Relaxed point defects in BaSrTi2O6 (I4mm)

Each is one defect in a periodic cell, named by the atoms that it adds and removes. Nearby atoms may have rearranged, and its site needn't be the most stable one. Unless it was free, the lattice is the bulk crystal's, which may come from another functional.

One interstitial Sr atom (Ba6O36Sr7Ti12, charge +2), loosely relaxed in HSE06:
61
Lattice="2.7871 -8.3613 -4.0103 8.3613 -2.7871 4.0103 -2.7871 -8.3613 4.0103" pbc="T T T"
O 4.222 -9.819 -1.976
Ti 2.742 -5.613 -2.017
Ti 2.877 -11.139 -1.925
O 7.008 -9.722 -1.915
O 4.123 -7.021 -1.896
O 1.37 -4.148 -1.854
O 1.446 -12.628 -1.622
O 1.46 -9.676 -1.645
Sr 2.733 -13.944 0.036
Ba 5.642 -11.225 0.026
Sr 2.768 -8.364 0.012
Sr 8.344 -8.343 0.009
Ba 11.077 -11.221 0.06
O 5.57 -8.446 0.051
O 2.669 -5.611 0.076
O -0.055 -13.991 0.189
O 5.865 -13.929 0.194
O 8.346 -11.404 0.238
O 2.866 -11.115 0.166
O -0.03 -8.292 0.208
Ba 0.019 -11.147 0.304
Sr 8.394 -13.955 1.355
Ti 5.557 -8.447 1.844
O 4.093 -4.099 1.848
Ti 2.778 -16.74 1.94
O 4.078 -7.049 1.877
O 6.978 -7.033 1.922
Ti 2.656 -5.596 1.866
O 4.144 -15.305 2.045
Ti 5.521 -13.936 2.034
Ti 2.81 -11.111 1.985
Ti -0.021 -8.345 2.021
O 4.177 -12.563 2.078
O 1.376 -12.538 2.106
Ti 8.348 -11.076 2.072
O 4.234 -9.78 2.131
O 6.936 -9.756 2.112
O 1.418 -9.717 2.104
O 9.679 -9.728 2.092
O -1.456 -7.002 2.142
O 1.38 -4.193 2.115
O -1.39 -9.788 2.162
O 1.323 -6.895 2.176
O 6.883 -15.389 2.342
O 6.906 -12.484 2.34
Sr 5.492 -5.564 2.875
Ba 2.747 -13.94 3.842
Sr 5.57 -11.172 4.027
Sr 0.022 -11.143 4.004
Ba 2.83 -8.285 4.033
O 5.561 -13.935 4.146
O 2.807 -11.076 4.068
O -0.008 -8.369 4.135
Ba 8.246 -8.303 4.058
O 5.552 -8.119 4.269
O 8.064 -5.587 4.259
Ti 5.608 -13.94 5.934
O 4.208 -12.475 5.942
Ti 2.771 -11.06 5.865
O 4.146 -9.757 6.131
Ti 5.562 -8.453 6.099

One interstitial Sr atom (Ba6O36Sr7Ti12, charge +1, atomic moments summing to 0.9 μB), loosely relaxed in HSE06:
61
Lattice="2.7871 -8.3613 -4.0103 8.3613 -2.7871 4.0103 -2.7871 -8.3613 4.0103" pbc="T T T"
O 4.218 -9.794 -1.966
Ti 2.748 -5.602 -1.985
Ti 2.889 -11.157 -1.908
O 7.016 -9.695 -1.926
O 4.136 -7.015 -1.912
O 1.361 -4.154 -1.859
O 1.425 -12.633 -1.611
O 1.446 -9.665 -1.63
Ba 5.649 -11.215 0.027
O 5.602 -8.451 0.033
Sr 2.765 -8.343 0.002
Sr 8.353 -8.337 0.014
O 2.716 -5.611 0.041
Sr 2.717 -13.943 0.056
Ba 11.065 -11.221 0.07
O -0.068 -13.986 0.189
O 5.861 -13.93 0.164
O 8.34 -11.402 0.241
O 2.863 -11.102 0.158
O -0.042 -8.301 0.203
Ba 0.013 -11.14 0.306
Sr 8.424 -13.949 1.336
Ti 5.556 -8.433 1.839
O 4.115 -4.019 1.831
Ti 2.777 -16.751 1.938
O 4.112 -7.144 1.863
O 6.97 -7.035 1.936
Ti 2.687 -5.583 1.905
O 4.146 -15.295 2.023
Ti 5.525 -13.938 2.033
Ti 2.824 -11.097 1.986
Ti 0.014 -8.311 2.037
O 4.174 -12.577 2.053
O 1.376 -12.542 2.094
Ti 8.351 -11.071 2.087
O 4.253 -9.822 2.128
O 6.952 -9.771 2.125
O 1.421 -9.735 2.105
O 9.685 -9.733 2.099
O -1.483 -7.012 2.142
O 1.337 -4.158 2.126
O -1.413 -9.81 2.169
O 1.269 -6.938 2.206
O 6.877 -15.37 2.326
O 6.898 -12.503 2.323
Sr 5.426 -5.571 2.848
Ba 2.761 -13.935 3.826
Sr 0.01 -11.154 3.992
Sr 5.587 -11.17 4.04
Ba 2.833 -8.296 4.039
O 5.552 -13.937 4.148
O 2.832 -11.07 4.052
O -0.023 -8.399 4.128
Ba 8.272 -8.3 4.077
O 5.556 -8.123 4.273
O 8.061 -5.585 4.253
Ti 2.76 -11.065 5.859
Ti 5.601 -13.93 5.954
O 4.194 -12.479 5.954
O 4.142 -9.745 6.142
Ti 5.562 -8.454 6.112
